Relaxed surfaces of Zn2FeCr3O8 (R-3m)

Miller indices refer to the conventional cell with roughly a = 6.0 Å, c = 14.7 Å. A slab's termination, or an adsorbate's site, needn't be the most stable one. Unless it was free, the lattice is the bulk crystal's, which may come from another functional.

A (0001) slab (18 Cr, 6 Fe, 48 O and 12 Zn atoms), relaxed in r2SCAN:
84
Lattice="5.8813 0 0 0 10.2339 0 0 0 28.7457" pbc="T T F"
Fe 2.968 1.707 7.34
Zn 2.95 5.183 8.209
Zn 0.005 10.15 8.198
O 1.558 0.942 8.348
O 2.922 3.311 8.349
O 4.325 0.924 8.387
O 4.532 6.023 8.504
O 0.023 8.371 8.504
O 0.007 3.447 8.564
O 1.36 6.049 8.594
O 2.928 8.536 8.575
Cr 4.433 2.605 9.534
Cr 5.866 5.156 9.497
Cr 1.449 7.668 9.487
Cr 4.408 7.664 9.532
Cr 2.919 10.205 9.543
Cr 1.432 2.59 9.557
O 2.941 1.718 10.561
O 5.879 6.829 10.61
O 5.871 1.848 10.675
O 1.361 4.204 10.68
O 4.533 4.21 10.677
O 2.911 6.977 10.702
O 1.572 9.309 10.665
O 4.286 9.348 10.673
Zn 5.878 0.004 11.38
Zn 2.947 5.145 11.376
Fe 2.961 8.531 11.945
Fe 0.027 3.436 11.967
Zn 2.944 1.714 12.539
Zn 0.002 6.843 12.564
O 1.356 2.648 13.247
O 4.528 2.653 13.23
O 5.879 4.995 13.236
O 1.59 7.77 13.241
O 2.936 10.109 13.228
O 0.009 0.025 13.331
O 2.95 5.144 13.337
O 4.29 7.768 13.254
Cr 5.867 1.725 14.37
Cr 1.471 4.294 14.364
Cr 4.412 4.276 14.382
Cr 2.927 6.845 14.376
Cr 1.472 9.393 14.382
Cr 4.412 9.411 14.364
O 0.009 3.426 15.409
O 2.949 8.545 15.415
O 1.349 0.802 15.492
O 4.531 0.8 15.505
O 2.938 3.575 15.51
O 1.587 5.917 15.516
O 4.296 5.922 15.499
O 5.876 8.695 15.518
Zn 2.943 1.728 16.182
Zn 0.004 6.856 16.207
Fe 0.021 0.039 16.801
Fe 2.968 5.134 16.779
Zn 0.006 3.426 17.37
Zn 2.937 8.566 17.366
O 5.852 1.593 18.044
O 2.938 1.741 18.136
O 1.592 4.36 18.069
O 4.301 4.367 18.066
O 2.93 6.722 18.071
O 1.345 9.456 18.073
O 4.512 9.495 18.081
O 0 6.852 18.185
Cr 1.467 0.906 19.214
Cr 2.925 3.414 19.249
Cr 1.492 5.965 19.212
Cr 4.372 5.98 19.189
Cr 5.859 8.599 19.203
Cr 4.39 0.903 19.259
O 5.868 0.034 20.171
O 2.964 0.199 20.242
O 1.592 2.547 20.242
O 4.302 2.522 20.151
O 2.947 5.123 20.182
O 5.862 5.259 20.397
O 1.385 7.646 20.359
O 4.499 7.628 20.398
Zn 0.01 3.387 20.537
Zn 2.945 8.654 20.548
Fe 0.027 6.863 21.406

A (0001) slab (18 Cr, 6 Fe, 48 O and 12 Zn atoms), relaxed in r2SCAN with the first 28 atoms held:
84
Lattice="5.8813 0 0 0 10.2339 0 0 0 28.1321" pbc="T T F"
Fe 2.96 1.714 11.962
Fe 0.02 6.831 11.962
Zn 5.88 0.007 12.575
Zn 2.94 5.124 12.575
O 1.587 0.937 13.238
O 2.937 3.28 13.235
O 4.528 6.054 13.238
O 5.878 8.397 13.235
O 4.292 0.936 13.255
O 0.006 3.429 13.326
O 1.351 6.053 13.255
O 2.946 8.546 13.326
Cr 2.924 0.012 14.373
Cr 1.47 2.562 14.381
Cr 4.41 2.58 14.365
Cr 5.865 5.129 14.373
Cr 1.47 7.697 14.365
Cr 4.41 7.679 14.381
O 2.946 1.713 15.42
O 0.006 6.83 15.42
O 5.878 1.862 15.511
O 1.351 4.206 15.491
O 4.528 4.204 15.508
O 2.937 6.979 15.511
O 1.587 9.321 15.508
O 4.292 9.323 15.491
Zn 5.88 0.018 16.17
Zn 2.94 5.135 16.17
Fe 2.971 5.088 7.255
Fe 0.031 10.205 7.255
Zn 0.005 3.391 8.172
Zn 2.946 8.507 8.172
O 5.878 1.555 8.326
O 1.583 4.336 8.333
O 2.937 6.672 8.326
O 4.524 9.452 8.333
O 4.308 4.328 8.374
O 1.367 9.444 8.374
O 2.95 1.715 8.541
O 0.009 6.832 8.541
Cr 1.493 0.875 9.526
Cr 4.387 0.858 9.541
Cr 2.926 3.387 9.534
Cr 1.447 5.975 9.541
Cr 4.433 5.992 9.526
Cr 5.866 8.504 9.534
O 2.937 0.127 10.646
O 1.565 2.5 10.637
O 4.309 2.499 10.629
O 2.947 5.114 10.558
O 5.877 5.244 10.646
O 1.369 7.616 10.629
O 4.506 7.617 10.637
O 0.006 10.231 10.558
Zn 5.879 3.42 11.41
Zn 2.939 8.537 11.41
Fe 0.02 3.43 16.836
Fe 2.96 8.547 16.836
Zn 2.944 1.726 17.41
Zn 0.004 6.843 17.41
O 5.857 4.995 18.046
O 2.916 10.112 18.046
O 5.864 0.026 18.132
O 1.349 2.645 18.051
O 4.526 2.672 18.069
O 2.923 5.142 18.132
O 1.585 7.789 18.069
O 4.29 7.762 18.051
Cr 5.865 1.718 19.243
Cr 1.459 4.302 19.227
Cr 2.925 6.835 19.243
Cr 4.4 9.419 19.227
Cr 4.374 4.3 19.265
Cr 1.434 9.417 19.265
O 1.366 0.799 20.139
O 5.875 3.429 20.148
O 4.307 5.916 20.139
O 2.934 8.546 20.148
O 4.51 0.816 20.215
O 2.948 3.547 20.192
O 1.569 5.933 20.215
O 0.007 8.664 20.192
Zn 2.95 1.733 20.534
Zn 0.009 6.85 20.534

A (0001) slab (18 Cr, 6 Fe, 48 O and 12 Zn atoms, net moment 0.5 μB), relaxed in r2SCAN with the first 28 atoms held:
84
Lattice="5.8813 0 0 0 10.2339 0 0 0 28.1321" pbc="T T F"
Fe 2.96 1.714 11.962
Fe 0.02 6.831 11.962
Zn 5.88 0.007 12.575
Zn 2.94 5.124 12.575
O 1.587 0.937 13.238
O 2.937 3.28 13.235
O 4.528 6.054 13.238
O 5.878 8.397 13.235
O 4.292 0.936 13.255
O 0.006 3.429 13.326
O 1.351 6.053 13.255
O 2.946 8.546 13.326
Cr 2.924 0.012 14.373
Cr 1.47 2.562 14.381
Cr 4.41 2.58 14.365
Cr 5.865 5.129 14.373
Cr 1.47 7.697 14.365
Cr 4.41 7.679 14.381
O 2.946 1.713 15.42
O 0.006 6.83 15.42
O 5.878 1.862 15.511
O 1.351 4.206 15.491
O 4.528 4.204 15.508
O 2.937 6.979 15.511
O 1.587 9.321 15.508
O 4.292 9.323 15.491
Zn 5.88 0.018 16.17
Zn 2.94 5.135 16.17
Fe 0.026 10.181 7.176
Fe 2.979 5.097 7.313
Zn 0.013 3.353 8.194
Zn 2.938 8.541 8.165
O 5.876 1.527 8.342
O 1.575 4.337 8.33
O 2.936 6.694 8.327
O 4.326 4.323 8.376
O 1.347 9.451 8.386
O 4.53 9.455 8.353
O 2.949 1.716 8.548
O 0.008 6.833 8.546
Cr 4.393 0.85 9.539
Cr 1.487 0.868 9.526
Cr 2.927 3.383 9.538
Cr 1.442 5.982 9.546
Cr 4.435 5.999 9.53
Cr 5.863 8.512 9.535
O 1.567 2.505 10.643
O 4.307 2.502 10.635
O 2.947 5.116 10.557
O 5.876 5.245 10.649
O 1.368 7.614 10.638
O 4.506 7.611 10.649
O 0.005 10.23 10.572
O 2.937 0.131 10.659
Zn 5.879 3.419 11.408
Zn 2.939 8.54 11.405
Fe 0.02 3.431 16.83
Fe 2.961 8.548 16.83
Zn 2.945 1.727 17.407
Zn 0.004 6.844 17.407
O 5.86 4.995 18.046
O 2.92 10.112 18.046
O 5.864 0.025 18.133
O 1.349 2.646 18.052
O 4.529 2.67 18.069
O 2.924 5.142 18.133
O 1.588 7.787 18.069
O 4.289 7.763 18.052
Cr 5.867 1.717 19.245
Cr 1.461 4.301 19.23
Cr 2.926 6.834 19.245
Cr 4.402 9.417 19.23
Cr 4.378 4.3 19.26
Cr 1.437 9.416 19.259
O 1.365 0.802 20.139
O 5.879 3.429 20.148
O 4.306 5.919 20.139
O 2.938 8.545 20.148
O 4.508 0.818 20.211
O 2.945 3.55 20.193
O 1.568 5.934 20.211
O 0.004 8.667 20.193
Zn 2.947 1.736 20.532
Zn 0.007 6.853 20.532

A (01-12) slab (12 Cr, 4 Fe, 32 O and 8 Zn atoms), relaxed in r2SCAN with the first 25 atoms held:
56
Lattice="5.9018 0 0 0 5.8813 0 0 0 30.0499" pbc="T T F"
O 1.462 1.587 12.26
O 1.447 4.292 12.251
Cr 0.001 2.924 12.361
Fe 2.952 2.96 12.361
O 4.443 1.587 12.463
O 4.457 4.292 12.471
Zn 1.467 5.88 13.402
Cr 4.44 1.47 14.449
O 3.089 2.937 14.375
O 5.778 2.946 14.355
O 3.078 0.006 14.549
Cr 4.416 4.41 14.454
O 5.767 5.878 14.528
Zn 1.487 2.94 15.501
O 4.399 1.351 16.432
O 4.413 4.528 16.441
Fe 0.002 0.02 16.542
Cr 2.953 5.865 16.542
O 1.492 4.528 16.643
O 1.507 1.351 16.652
Zn 4.418 2.94 17.583
O 2.828 0.006 18.535
Cr 1.466 1.47 18.635
Cr 1.489 4.41 18.63
O 0.139 5.878 18.556
O 4.053 1.568 7.936
Zn 2.441 2.824 7.851
O 4.356 4.618 8.048
Fe 5.712 0.069 8.178
O 1.579 4.461 8.24
O 1.387 1.252 8.26
Cr 2.947 5.877 8.29
Zn 4.571 3.025 9.197
O 2.82 0.014 10.193
O 0.131 5.86 10.232
Cr 1.432 1.439 10.299
O 2.812 2.928 10.283
Cr 1.483 4.418 10.259
O 0.15 2.943 10.373
Zn 4.458 0 11.359
O 0.141 2.946 18.691
O 2.812 2.938 18.724
Zn 4.428 5.823 19.634
O 1.462 1.569 20.616
O 1.408 4.331 20.614
O 4.466 1.551 20.737
Cr 0.015 2.911 20.713
Fe 2.827 2.991 20.823
O 4.429 4.238 20.767
Zn 1.461 0.028 21.927
Cr 4.437 1.394 22.559
O 5.702 2.911 22.615
O 3.221 2.834 22.72
Cr 4.428 4.403 22.664
O 5.664 0.04 22.837
O 3.172 5.871 22.766

A (01-15) slab (30 Cr, 10 Fe, 80 O and 20 Zn atoms), relaxed in r2SCAN with the first 48 atoms held:
140
Lattice="10.2226 0 0 -3.4548 11.2865 0 0 0 26.8558" pbc="T T F"
Zn 2.569 0.78 11.144
Zn 0.842 6.424 11.144
Cr 5.978 0.257 11.439
Cr 5.121 3.097 11.442
Cr 4.251 5.9 11.439
Cr 3.394 8.74 11.442
Fe -0.011 3.072 11.457
Fe -1.738 8.715 11.457
Zn 7.655 5.392 11.753
Zn 5.928 11.036 11.753
O 6.739 2.039 11.944
O 5.012 7.682 11.944
O 5.808 4.843 12.085
O 4.08 10.486 12.085
O 1.649 2.172 12.17
O 0.862 4.759 12.171
O -0.078 7.815 12.17
O -0.865 10.402 12.171
Cr 2.555 3.865 12.716
Cr 0.827 9.508 12.716
O 4.245 2.954 13.226
O 3.467 5.547 13.241
O 2.517 8.597 13.226
O 1.739 11.19 13.241
O -0.687 2.877 13.343
O -2.414 8.52 13.343
O 0.095 0.025 13.474
O -1.633 5.668 13.474
Zn 7.681 2.323 13.659
Zn 5.953 7.966 13.659
Cr 0.867 1.8 13.955
Cr 0.01 4.64 13.957
Fe 5.101 4.615 13.973
Cr -0.86 7.443 13.955
Cr -1.717 10.283 13.957
Fe 3.373 10.258 13.973
Zn 4.272 1.292 14.268
Zn 2.544 6.935 14.268
O 1.628 3.582 14.459
O -0.099 9.225 14.459
O 2.424 0.742 14.6
O 0.697 6.386 14.6
O 7.701 0.658 14.686
O 6.761 3.715 14.685
O 5.974 6.302 14.686
O 5.034 9.358 14.685
Cr 7.666 5.408 15.231
Cr 5.939 11.051 15.231
O 1.084 1.562 7.193
O -0.644 7.206 7.193
Cr 2.555 1.179 7.962
Cr 0.828 6.823 7.962
O 4.085 0.038 8.161
O 2.358 5.681 8.16
O 3.531 2.647 8.329
O 7.861 5.41 8.348
O 1.804 8.29 8.329
O 6.134 11.053 8.348
O 8.616 2.589 8.498
O 6.889 8.233 8.498
Cr -0.002 1.538 8.849
Cr -1.729 7.181 8.849
Fe 4.97 1.529 8.976
Cr -0.957 4.319 8.98
Zn 6.18 4.962 8.958
Fe 3.243 7.172 8.976
Cr -2.684 9.962 8.98
Zn 4.453 10.605 8.958
Zn 2.479 4.047 9.191
Zn 0.752 9.69 9.191
O 1.645 0.478 9.448
O -0.083 6.121 9.448
O 6.711 0.634 9.619
O 5.977 3.199 9.649
O 0.688 3.314 9.562
O 4.984 6.277 9.619
O 4.25 8.842 9.649
O -1.039 8.958 9.562
Cr 7.676 2.304 10.164
Cr 5.949 7.948 10.164
O 9.36 1.4 10.716
O 8.573 4.004 10.745
O 7.633 7.044 10.716
O 6.846 9.647 10.745
O 4.423 1.334 10.869
O 2.696 6.978 10.869
O 3.469 4.141 10.966
O 1.741 9.784 10.966
O -0.869 4.503 15.736
O -2.596 10.147 15.736
O 0.076 1.452 15.761
O -1.652 7.095 15.761
O 4.452 4.396 15.886
O 2.725 10.04 15.886
O 5.232 1.578 15.994
O 3.505 7.221 15.994
Zn 2.581 3.874 16.113
Zn 0.854 9.517 16.113
Fe 1.683 0.518 16.488
Cr 6.858 0.533 16.459
Cr 6.028 3.328 16.499
Fe -0.044 6.162 16.488
Cr 5.13 6.176 16.459
Cr 4.301 8.972 16.499
Zn -0.798 2.881 16.824
Zn -2.526 8.525 16.824
O 6.762 5.134 16.99
O 5.034 10.777 16.99
O 7.58 2.261 17.127
O 5.852 7.904 17.127
O 2.625 2.222 17.178
O 1.651 5.263 17.158
O 0.897 7.865 17.178
O -0.077 10.906 17.158
Cr 4.288 1.285 17.77
Cr 2.561 6.928 17.77
O 5.933 0.317 18.214
O 4.206 5.961 18.214
O 1.003 0.308 18.393
O 5.326 2.939 18.38
O -0.725 5.951 18.393
O 3.599 8.582 18.38
O 0.164 3.115 18.476
O -1.563 8.759 18.475
Zn 9.342 0.28 18.595
Zn 7.614 5.924 18.595
Cr 1.776 2.122 18.882
Cr 0.927 4.849 18.879
Cr 0.048 7.765 18.882
Cr -0.8 10.492 18.879
Fe 6.911 1.862 18.998
Zn 4.069 4.225 18.982
Fe 5.184 7.505 18.998
Zn 2.341 9.869 18.982
O 3.29 0.988 19.399
O 1.562 6.631 19.399
O 2.363 3.799 19.598
O 0.636 9.442 19.598
O 8.214 1.014 19.842
O 6.487 6.658 19.842

A (11-23) slab (30 Cr, 10 Fe, 80 O and 20 Zn atoms), relaxed in r2SCAN with the first 48 atoms held:
140
Lattice="10.2226 0 0 3.4559 11.2871 0 0 0 26.84" pbc="T T F"
Cr 7.669 2.31 11.589
Cr 9.397 7.954 11.589
O 0.688 1.303 12.186
O 5.979 1.442 12.171
O 6.745 3.994 12.154
O 2.416 6.947 12.186
O 7.707 7.086 12.171
O 8.473 9.638 12.154
O 1.646 4.147 12.368
O 3.374 9.791 12.368
Zn 2.543 0.77 12.536
Zn 4.271 6.414 12.536
Cr 9.357 0.27 12.869
Cr 5.102 3.098 12.851
Fe 10.234 3.072 12.867
Cr 11.085 5.913 12.869
Cr 6.83 8.741 12.851
Fe 11.962 8.716 12.867
Zn 7.68 5.404 13.18
Zn 9.408 11.047 13.18
O 8.574 2.03 13.346
O 10.302 7.673 13.346
O 9.528 4.859 13.519
O 11.255 10.502 13.519
O 3.485 2.17 13.567
O 4.25 4.744 13.555
O 5.212 7.814 13.567
O 5.978 10.387 13.555
Cr 2.558 3.853 14.105
Cr 4.286 9.497 14.105
O 5.799 2.846 14.702
O 11.091 2.985 14.686
O 11.857 5.538 14.669
O 7.527 8.49 14.702
O 12.818 8.629 14.686
O 13.585 11.181 14.669
O 5.029 0.047 14.883
O 6.757 5.69 14.883
Zn 7.654 2.313 15.052
Zn 9.382 7.957 15.052
Cr 4.246 1.813 15.384
Fe 5.123 4.616 15.382
Cr 10.214 4.641 15.367
Cr 5.974 7.456 15.384
Fe 6.851 10.259 15.382
Cr 11.942 10.284 15.367
Zn 0.841 1.303 15.695
Zn 2.569 6.947 15.695
O 7.348 3.949 6.982
O 9.076 9.592 6.982
O 2.377 3.866 7.182
O 4.105 9.51 7.182
O 1.547 1.073 7.405
O 3.275 6.716 7.405
Zn 4.043 3.3 7.781
Cr 6.753 5.365 7.827
Zn 5.771 8.943 7.781
Cr 8.481 11.009 7.827
Cr 0.931 2.855 7.931
Fe 1.783 5.553 7.906
Cr 2.659 8.499 7.931
Fe 3.511 11.197 7.906
Zn 7.921 2.75 8.269
O 10.369 4.594 8.292
Zn 9.649 8.394 8.269
O 12.097 10.237 8.292
O 4.283 1.553 8.41
O 6.011 7.197 8.41
O 9.521 1.797 8.471
O 11.249 7.441 8.471
O 5.133 4.689 8.558
O 6.861 10.332 8.558
Cr 2.54 0.766 9.045
Cr 4.267 6.41 9.045
O 7.539 5.325 9.57
O 9.267 10.969 9.57
O 1.656 2.459 9.66
O 2.607 5.548 9.705
O 3.384 8.102 9.66
O 4.335 11.192 9.705
O 6.767 2.599 9.835
O 8.494 8.243 9.835
Zn 9.458 4.882 9.966
Zn 11.186 10.526 9.965
Fe 5.148 1.483 10.317
Cr 10.207 1.557 10.343
Fe 6.876 7.127 10.317
Cr 11.935 7.2 10.343
Cr 5.963 4.348 10.387
Cr 7.691 9.992 10.387
Zn 2.589 3.871 10.72
Zn 4.316 9.514 10.72
O 3.478 0.477 10.816
O 5.206 6.12 10.816
O 8.599 0.634 11.045
O 9.358 3.209 11.016
O 4.42 3.305 10.992
O 10.327 6.277 11.045
O 6.148 8.949 10.992
O 11.086 8.853 11.016
O 3.468 3.586 15.857
O 5.195 9.229 15.857
O 7.61 0.632 16.022
O 2.692 0.769 16.018
O 9.338 6.275 16.022
O 4.419 6.413 16.018
O 8.595 3.702 16.071
O 10.323 9.346 16.072
Cr 7.673 5.36 16.638
Cr 9.401 11.003 16.638
O 5.022 1.419 17.174
O 10.929 4.424 17.224
O 5.941 4.536 17.241
O 6.75 7.062 17.174
O 12.656 10.067 17.224
O 7.669 10.179 17.241
O 10.126 1.549 17.386
O 11.854 7.193 17.386
Zn 2.596 4.021 17.635
Zn 4.324 9.664 17.635
Cr 3.298 0.588 17.818
Cr 5.026 6.231 17.818
Fe 8.377 0.542 17.863
Zn 6.159 2.767 17.91
Fe 10.105 6.186 17.863
Zn 7.887 8.41 17.909
Cr 9.358 3.351 17.966
Cr 11.086 8.995 17.966
O 8.609 5.092 18.325
O 10.337 10.736 18.325
O 2.689 2.25 18.497
O 7.831 2.245 18.476
O 4.417 7.893 18.497
O 9.559 7.889 18.476
O 3.481 5.458 18.584
O 5.209 11.102 18.584
Cr 1.023 1.616 18.884
Cr 2.751 7.26 18.884
O 10.279 2.831 19.61
O 12.007 8.474 19.61

A (02-21) slab (30 Cr, 10 Fe, 80 O and 20 Zn atoms), relaxed in r2SCAN with the first 48 atoms held:
140
Lattice="10.2349 0 0 -3.4276 11.2948 0 0 0 26.83" pbc="T T F"
Zn 3.41 4.134 11.143
Zn 1.696 9.781 11.143
Cr 0.84 1.81 11.449
Cr -0.012 4.652 11.441
Cr -0.874 7.458 11.449
Cr -1.726 10.299 11.441
Cr 5.967 1.829 11.46
Cr 4.253 7.477 11.46
Zn 6.801 5.153 11.765
Zn 5.087 10.801 11.765
O -0.756 2.877 11.96
O -2.47 8.524 11.96
O 0.145 0.062 12.112
O -1.568 5.709 12.112
O 5.128 0.159 12.161
O 4.346 2.748 12.158
O 3.414 5.807 12.161
O 2.632 8.395 12.158
Fe 3.404 1.044 12.727
Fe 1.69 6.691 12.727
O 1.68 1.952 13.254
O 6.662 2.04 13.318
O 0.732 5.002 13.257
O -0.034 7.599 13.254
O 4.948 7.688 13.318
O -0.982 10.65 13.257
O 5.865 4.885 13.462
O 4.151 10.533 13.462
Zn 8.528 2.603 13.654
Zn 6.814 8.25 13.654
Cr 0.85 0.298 13.971
Cr 5.958 0.279 13.959
Cr 5.105 3.12 13.952
Cr -0.864 5.946 13.971
Cr 4.244 5.926 13.959
Cr 3.392 8.768 13.952
Zn 1.683 3.622 14.276
Zn -0.03 9.27 14.276
O 4.361 1.346 14.471
O 2.648 6.993 14.471
O 3.549 4.178 14.622
O 1.835 9.825 14.622
O 9.463 1.217 14.669
O 8.531 4.276 14.672
O 7.75 6.864 14.669
O 6.817 9.923 14.672
Fe 6.807 5.16 15.238
Fe 5.094 10.807 15.238
O 4.966 3.226 7.277
O 3.252 8.874 7.277
Fe 3.369 3.811 7.867
Fe 1.655 9.458 7.867
O 1.792 4.875 8.207
O 0.078 10.522 8.207
O 2.374 2.288 8.363
O 6.622 5.113 8.425
O 0.66 7.935 8.363
O 4.908 10.76 8.425
O 7.534 2.272 8.474
O 5.82 7.919 8.474
Cr 5.923 3.354 8.828
Cr 4.209 9.001 8.828
Zn 8.328 5.61 8.941
Zn 6.615 11.257 8.941
Cr 6.899 0.552 9.024
Cr 0.996 3.353 9.018
Cr 5.186 6.199 9.024
Cr -0.718 9 9.018
Zn 3.447 0.898 9.179
Zn 1.733 6.546 9.179
O 4.348 4.452 9.474
O 2.634 10.099 9.474
O 5.271 1.588 9.613
O -0.709 4.297 9.615
O 3.557 7.235 9.613
O -2.423 9.945 9.615
O 0.006 1.713 9.659
O -1.708 7.36 9.659
Fe 8.476 2.625 10.105
Fe 6.762 8.272 10.105
O 7.564 0.894 10.786
O 6.792 3.486 10.755
O 1.548 3.57 10.838
O 5.85 6.541 10.786
O 5.078 9.134 10.755
O -0.165 9.217 10.838
O 2.476 0.755 10.96
O 0.762 6.402 10.96
O 6.794 0.413 15.773
O 5.85 3.466 15.788
O 5.08 6.061 15.773
O 4.137 9.113 15.788
O 1.524 0.521 15.861
O -0.19 6.168 15.861
O 0.738 3.346 16.002
O -0.976 8.993 16.002
Zn 3.401 1.064 16.108
Zn 1.687 6.711 16.108
Cr -0.868 4.4 16.44
Cr -2.582 10.047 16.44
Cr -0.046 1.599 16.483
Cr 4.252 4.41 16.461
Cr -1.76 7.246 16.483
Cr 2.538 10.058 16.461
Zn 6.711 2.037 16.833
Zn 4.997 7.684 16.833
O 7.757 5.455 17.001
O 6.043 11.102 17.001
O 2.634 5.345 17.145
O 0.921 10.992 17.145
O 3.413 2.726 17.151
O 8.616 2.66 17.157
O 6.902 8.307 17.157
O 1.699 8.373 17.151
Fe 1.71 3.625 17.862
Fe -0.003 9.272 17.862
O -0.028 4.586 18.271
O 4.957 4.626 18.334
O -1.742 10.234 18.271
O 3.244 10.273 18.334
O 0.599 1.955 18.369
O -1.115 7.602 18.369
O 5.844 1.813 18.541
Zn 6.818 4.748 18.547
O 4.13 7.461 18.541
Zn 5.105 10.396 18.547
Cr 5.047 0.084 18.873
Cr 4.219 2.806 18.877
Cr 9.214 3.119 18.923
Cr 3.333 5.731 18.873
Cr 2.505 8.453 18.877
Cr 7.5 8.766 18.923
Zn 1.864 0.708 18.987
Zn 0.151 6.355 18.987
O 2.743 3.952 19.453
O 1.029 9.6 19.453
O 3.583 1.125 19.557
O 1.869 6.772 19.557
O 7.922 3.926 19.78
O 6.208 9.573 19.78
